Relaxed structures: Fm-3m PbSe(100) on P4mm BaTiO3(100)

4 cells of PbSe(100) on 5 of BaTiO3(100), with [01-1] along [02-1]; the film is strained by +3.9% and +2.3% in the plane and −0.7% along its normal. The learned potential PET-MAD placed the film on the substrate, for up to three pairs of terminations. DFT then relaxed up to 6 Å on each side of the interface, with the rest of the substrate held and the rest of the film rigid, and the same atoms of each slab alone.

The interface (25 Ba, 75 O, 32 Pb, 32 Se and 25 Ti atoms), relaxed in r2SCAN+rVV10:
189
Lattice="-7.9523 4.0379 0 -3.9762 -8.0758 0 0 0 56" pbc="T T F"
O -5.971 -6.108 7.024
O -9.947 -2.07 7.024
O -5.971 -2.07 7.024
O -1.995 -2.07 7.024
O -5.971 1.968 7.024
Ba -3.967 -8.055 7.069
Ba -7.943 -4.018 7.069
Ba -3.967 -4.018 7.069
Ba -7.943 0.02 7.069
Ba -3.966 0.02 7.069
O -3.985 -6.096 8.934
Ti -5.949 -6.001 8.916
O -9.943 -4.107 8.927
O -5.966 -4.107 8.927
O -7.961 -2.058 8.934
O -3.985 -2.058 8.934
Ti -9.925 -1.964 8.916
Ti -5.949 -1.964 8.916
Ti -1.972 -1.964 8.916
O -9.943 -0.069 8.927
O -5.966 -0.069 8.927
O -1.99 -0.069 8.927
O -7.961 1.98 8.934
O -3.985 1.98 8.934
Ti -5.949 2.074 8.916
Ba -3.973 -8.062 10.974
O -5.966 -6.103 10.964
Ba -7.949 -4.024 10.974
Ba -3.973 -4.024 10.974
O -9.943 -2.065 10.964
O -5.966 -2.065 10.964
O -1.99 -2.065 10.964
Ba -7.949 0.014 10.974
Ba -3.973 0.014 10.974
O -5.966 1.973 10.964
O -3.976 -6.101 12.934
Ti -5.964 -5.989 12.934
O -9.94 -4.123 12.934
O -5.964 -4.123 12.934
O -7.952 -2.064 12.934
O -3.976 -2.063 12.934
Ti -9.94 -1.951 12.934
Ti -5.964 -1.951 12.934
Ti -1.988 -1.951 12.934
O -9.94 -0.085 12.934
O -5.964 -0.085 12.934
O -1.988 -0.085 12.934
O -7.952 1.974 12.934
O -3.976 1.974 12.934
Ti -5.964 2.087 12.934
Ba -3.976 -8.063 14.922
O -5.964 -6.101 14.922
Ba -7.952 -4.025 14.922
Ba -3.976 -4.025 14.922
O -9.94 -2.064 14.922
O -5.964 -2.063 14.922
O -1.988 -2.063 14.922
Ba -7.952 0.013 14.922
Ba -3.976 0.013 14.922
O -5.964 1.974 14.922
O -3.976 -6.101 16.91
Ti -5.964 -5.989 16.91
O -9.94 -4.123 16.91
O -5.964 -4.123 16.91
O -7.952 -2.064 16.91
O -3.976 -2.063 16.91
Ti -9.94 -1.951 16.91
Ti -5.964 -1.951 16.91
Ti -1.988 -1.951 16.91
O -9.94 -0.085 16.91
O -5.964 -0.085 16.91
O -1.988 -0.085 16.91
O -7.952 1.974 16.91
O -3.976 1.974 16.91
Ti -5.964 2.087 16.91
Ba -3.976 -8.063 18.898
O -5.964 -6.101 18.898
Ba -7.952 -4.025 18.898
Ba -3.976 -4.025 18.898
O -9.94 -2.064 18.898
O -5.964 -2.063 18.898
O -1.988 -2.063 18.898
Ba -7.952 0.013 18.898
Ba -3.976 0.013 18.898
O -5.964 1.974 18.898
O -3.933 -6.113 20.887
Ti -6.02 -5.969 20.861
O -9.923 -4.142 20.892
O -5.942 -4.136 20.883
O -7.913 -2.081 20.892
O -3.934 -2.065 20.863
Ti -9.993 -1.956 20.887
Ti -6.024 -1.934 20.854
Ti -2.056 -1.921 20.862
O -9.92 -0.112 20.886
O -5.955 -0.09 20.868
O -1.971 -0.089 20.888
O -7.918 1.97 20.893
O -3.924 1.966 20.9
Ti -6.037 2.084 20.904
O -5.905 -2.045 22.818
O -5.915 -6.092 22.894
Ba -11.91 -4.018 22.934
Ba -3.943 -4.029 22.904
O -9.932 -2.088 22.915
O -2.006 -2.077 22.856
Ba -7.996 -0.016 22.912
O -5.954 1.933 22.898
Ba -8.022 -4.084 22.973
Ba -4.003 0.074 22.97
O -5.883 -4.078 24.721
Ti -6.017 -1.99 24.669
Ti -2.094 -1.861 24.722
Ti -5.925 -5.899 24.757
O -7.855 -2.114 24.752
O -5.942 -0.139 24.843
O -1.921 -0.098 24.774
O -8.017 1.925 24.78
O -9.948 -4.304 24.94
O -3.924 -2.076 24.851
Ti -9.934 -1.941 24.88
O -9.926 -0.156 24.934
Ti -6.223 2.001 24.889
O -3.874 -6.203 25.001
O -7.714 -6.09 25.079
Pb -3.996 -7.389 27.479
Se -9.258 -2.277 27.531
Pb -7.954 -5.482 27.564
Pb -2.246 -3.629 27.637
Se -6.756 1.605 27.607
Se -4.97 -4.616 27.729
Pb -5.818 -1.071 27.691
Se -3.111 -0.247 27.763
Se -6.049 -1.409 30.536
Se -4.016 -7.497 30.583
Pb -5.067 -4.414 30.611
Se -2.024 -3.456 30.589
Pb -9.042 -2.331 30.646
Pb -2.999 -0.288 30.619
Se -8.005 -5.433 30.671
Pb -6.986 1.735 30.654
Pb -4.03 -7.443 33.706
Pb -8.006 -5.424 33.706
Se -5.024 -4.415 33.706
Pb -2.042 -3.405 33.706
Se -9 -2.396 33.706
Pb -6.018 -1.387 33.706
Se -3.036 -0.377 33.706
Se -7.012 1.642 33.706
Se -4.03 -7.443 36.756
Se -8.006 -5.424 36.756
Pb -5.024 -4.415 36.756
Se -2.042 -3.405 36.756
Pb -9 -2.396 36.756
Se -6.018 -1.387 36.756
Pb -3.036 -0.377 36.756
Pb -7.012 1.642 36.756
Pb -4.03 -7.443 39.806
Pb -8.006 -5.424 39.806
Se -5.024 -4.415 39.806
Pb -2.042 -3.405 39.806
Se -9 -2.396 39.806
Pb -6.018 -1.387 39.806
Se -3.036 -0.377 39.806
Se -7.012 1.642 39.806
Se -4.03 -7.443 42.855
Se -8.006 -5.424 42.855
Pb -5.024 -4.415 42.855
Se -2.042 -3.405 42.855
Pb -9 -2.396 42.855
Se -6.018 -1.387 42.855
Pb -3.036 -0.377 42.855
Pb -7.012 1.642 42.855
Pb -4.026 -7.452 46.059
Pb -8.002 -5.433 46.059
Se -5.003 -4.508 46.053
Pb -2.038 -3.414 46.059
Se -8.979 -2.489 46.053
Pb -6.014 -1.395 46.059
Se -3.015 -0.47 46.053
Se -6.991 1.549 46.053
Se -4.006 -7.608 48.935
Se -7.983 -5.589 48.935
Pb -5.071 -4.276 48.908
Se -2.018 -3.57 48.935
Pb -9.047 -2.258 48.908
Se -5.995 -1.551 48.935
Pb -3.083 -0.239 48.908
Pb -7.059 1.78 48.908

The strained slab of Fm-3m PbSe(100) alone (32 Pb and 32 Se atoms), relaxed in r2SCAN+rVV10:
64
Lattice="-7.9523 4.0379 0 -3.9762 -8.0758 0 0 0 34.56" pbc="T T F"
Pb -4.174 -7.373 6.649
Pb -7.941 -5.276 6.65
Se -5.098 -4.62 6.629
Pb -1.98 -3.264 6.648
Se -8.843 -2.509 6.624
Se -2.877 -0.488 6.629
Se -7.088 1.438 6.633
Pb -6.163 -1.321 6.65
Se -3.974 -7.546 9.511
Se -8.011 -5.526 9.512
Pb -5.014 -4.424 9.508
Se -2.043 -3.505 9.51
Pb -8.989 -2.42 9.505
Se -5.964 -1.488 9.51
Pb -3.026 -0.403 9.506
Pb -7.001 1.635 9.511
Pb -4.021 -7.455 12.707
Pb -7.998 -5.436 12.707
Se -5.015 -4.427 12.707
Pb -2.033 -3.417 12.707
Se -8.992 -2.408 12.707
Pb -6.009 -1.398 12.707
Se -3.027 -0.389 12.707
Se -7.004 1.63 12.707
Se -4.021 -7.455 15.757
Se -7.998 -5.436 15.757
Pb -5.015 -4.427 15.757
Se -2.033 -3.417 15.757
Pb -8.992 -2.408 15.757
Se -6.009 -1.398 15.757
Pb -3.027 -0.389 15.757
Pb -7.004 1.63 15.757
Pb -4.021 -7.455 18.807
Pb -7.998 -5.436 18.807
Se -5.015 -4.427 18.807
Pb -2.033 -3.417 18.807
Se -8.992 -2.408 18.807
Pb -6.009 -1.398 18.807
Se -3.027 -0.389 18.807
Se -7.004 1.63 18.807
Se -4.021 -7.455 21.856
Se -7.998 -5.436 21.856
Pb -5.015 -4.427 21.856
Se -2.033 -3.417 21.856
Pb -8.992 -2.408 21.856
Se -6.009 -1.398 21.856
Pb -3.027 -0.389 21.856
Pb -7.004 1.63 21.856
Pb -4.017 -7.464 25.06
Pb -7.994 -5.445 25.06
Se -4.994 -4.52 25.054
Pb -2.029 -3.426 25.06
Se -8.97 -2.501 25.054
Pb -6.005 -1.407 25.06
Se -3.006 -0.482 25.054
Se -6.982 1.537 25.054
Se -3.998 -7.62 27.936
Se -7.974 -5.601 27.936
Pb -5.062 -4.288 27.909
Se -2.01 -3.582 27.936
Pb -9.038 -2.269 27.909
Se -5.986 -1.563 27.936
Pb -3.074 -0.25 27.909
Pb -7.05 1.769 27.909

The interface (25 Ba, 75 O, 32 Pb, 32 Se and 25 Ti atoms), relaxed in r2SCAN+rVV10:
189
Lattice="-7.9523 4.0379 0 -3.9762 -8.0758 0 0 0 56" pbc="T T F"
O -3.88 -6.147 6.769
O -9.894 -4.188 6.791
O -5.917 -4.189 6.791
O -7.856 -2.109 6.769
O -3.88 -2.109 6.769
O -9.893 -0.151 6.791
O -5.917 -0.151 6.791
O -1.941 -0.151 6.791
O -7.856 1.929 6.769
O -3.88 1.929 6.769
Ti -6.04 -5.98 6.901
Ti -10.016 -1.942 6.901
Ti -6.04 -1.942 6.901
Ti -2.064 -1.942 6.901
Ti -6.04 2.096 6.901
Ba -7.971 -4.029 8.702
Ba -3.995 -4.029 8.702
Ba -7.971 0.009 8.702
Ba -3.995 0.009 8.702
Ba -0.019 0.009 8.702
O -5.942 -6.109 8.781
O -9.918 -2.072 8.781
O -5.942 -2.072 8.781
O -1.966 -2.072 8.781
O -5.942 1.966 8.781
O -3.928 -6.114 10.769
Ti -6.033 -5.975 10.787
O -9.921 -4.141 10.771
O -5.945 -4.141 10.771
O -7.904 -2.076 10.769
O -3.928 -2.076 10.769
Ti -10.009 -1.937 10.787
Ti -6.033 -1.937 10.787
Ti -2.057 -1.937 10.787
O -9.921 -0.103 10.771
O -5.945 -0.103 10.771
O -1.969 -0.103 10.771
O -7.904 1.962 10.769
O -3.928 1.962 10.769
Ti -6.033 2.101 10.787
Ba -3.976 -8.063 12.755
O -5.964 -6.101 12.755
Ba -7.952 -4.025 12.755
Ba -3.976 -4.025 12.755
O -9.94 -2.064 12.755
O -5.964 -2.063 12.755
O -1.988 -2.063 12.755
Ba -7.952 0.013 12.755
Ba -3.976 0.013 12.755
O -5.964 1.974 12.755
O -3.976 -6.101 14.743
Ti -5.964 -5.989 14.743
O -9.94 -4.123 14.743
O -5.964 -4.123 14.743
O -7.952 -2.064 14.743
O -3.976 -2.063 14.743
Ti -9.94 -1.951 14.743
Ti -5.964 -1.951 14.743
Ti -1.988 -1.951 14.743
O -9.94 -0.085 14.743
O -5.964 -0.085 14.743
O -1.988 -0.085 14.743
O -7.952 1.974 14.743
O -3.976 1.974 14.743
Ti -5.964 2.087 14.743
Ba -3.976 -8.063 16.731
O -5.964 -6.101 16.731
Ba -7.952 -4.025 16.731
Ba -3.976 -4.025 16.731
O -9.94 -2.064 16.731
O -5.964 -2.063 16.731
O -1.988 -2.063 16.731
Ba -7.952 0.013 16.731
Ba -3.976 0.013 16.731
O -5.964 1.974 16.731
O -3.976 -6.101 18.719
Ti -5.964 -5.989 18.719
O -9.94 -4.123 18.719
O -5.964 -4.123 18.719
O -7.952 -2.064 18.719
O -3.976 -2.063 18.719
Ti -9.94 -1.951 18.719
Ti -5.964 -1.951 18.719
Ti -1.988 -1.951 18.719
O -9.94 -0.085 18.719
O -5.964 -0.085 18.719
O -1.988 -0.085 18.719
O -7.952 1.974 18.719
O -3.976 1.974 18.719
Ti -5.964 2.087 18.719
Ba -3.983 -8.066 20.696
O -5.961 -6.084 20.682
Ba -7.984 -4.053 20.692
Ba -3.953 -4.062 20.695
O -9.915 -2.063 20.678
O -5.961 -2.056 20.743
O -2.015 -2.066 20.692
Ba -7.981 0.042 20.696
Ba -3.941 0.037 20.697
O -5.962 1.952 20.677
Ti -5.965 -1.984 22.575
O -3.975 -6.089 22.695
O -9.941 -4.102 22.707
O -9.935 -0.065 22.706
O -1.993 -0.08 22.736
O -7.955 1.978 22.72
O -3.962 1.991 22.688
Ti -5.985 -5.999 22.776
O -5.963 -4.053 22.797
O -7.891 -2.065 22.799
O -4.025 -2.073 22.804
Ti -9.979 -1.958 22.764
Ti -1.986 -1.987 22.779
O -5.959 -0.118 22.776
Ti -5.955 2.086 22.758
O -5.962 -6.117 24.608
O -9.98 -2.062 24.596
O -1.973 -2.108 24.637
O -5.921 1.989 24.592
Ba -7.958 4.014 24.632
Ba -7.977 -3.974 24.669
Ba -4.005 -4.05 24.693
Ba -7.937 0.016 24.657
Ba -3.961 0.015 24.665
O -5.966 -2 25.253
Pb -5.995 -1.776 27.441
Se -8.896 -2.647 27.902
Se -2.906 -0.457 27.945
Se -7.106 1.7 27.886
Se -5.088 -4.531 27.953
Pb -1.919 -3.128 27.963
Pb -7.938 -5.447 28.091
Pb -3.956 -7.49 28.184
Se -2.012 -3.472 30.814
Pb -8.871 -2.379 30.835
Pb -6.968 1.551 30.848
Se -3.97 -7.537 30.949
Se -7.985 -5.521 30.887
Pb -4.978 -4.319 30.894
Pb -3.079 -0.424 30.905
Se -5.966 -1.46 30.977
Pb -3.991 -7.491 34.01
Pb -7.967 -5.472 34.01
Se -4.985 -4.463 34.01
Pb -2.003 -3.453 34.01
Se -8.961 -2.444 34.01
Pb -5.979 -1.435 34.01
Se -2.997 -0.425 34.01
Se -6.973 1.594 34.01
Se -3.991 -7.491 37.06
Se -7.967 -5.472 37.06
Pb -4.985 -4.463 37.06
Se -2.003 -3.453 37.06
Pb -8.961 -2.444 37.06
Se -5.979 -1.435 37.06
Pb -2.997 -0.425 37.06
Pb -6.973 1.594 37.06
Pb -3.991 -7.491 40.109
Pb -7.967 -5.472 40.109
Se -4.985 -4.463 40.109
Pb -2.003 -3.453 40.109
Se -8.961 -2.444 40.109
Pb -5.979 -1.435 40.109
Se -2.997 -0.425 40.109
Se -6.973 1.594 40.109
Se -3.991 -7.491 43.159
Se -7.967 -5.472 43.159
Pb -4.985 -4.463 43.159
Se -2.003 -3.453 43.159
Pb -8.961 -2.444 43.159
Se -5.979 -1.435 43.159
Pb -2.997 -0.425 43.159
Pb -6.973 1.594 43.159
Pb -3.987 -7.5 46.362
Pb -7.963 -5.481 46.362
Se -4.963 -4.556 46.356
Pb -1.999 -3.462 46.362
Se -8.94 -2.537 46.356
Pb -5.975 -1.443 46.362
Se -2.975 -0.518 46.356
Se -6.952 1.501 46.356
Se -3.967 -7.656 49.239
Se -7.943 -5.637 49.239
Pb -5.032 -4.324 49.211
Se -1.979 -3.618 49.239
Pb -9.008 -2.306 49.211
Se -5.955 -1.599 49.239
Pb -3.044 -0.287 49.211
Pb -7.02 1.732 49.211
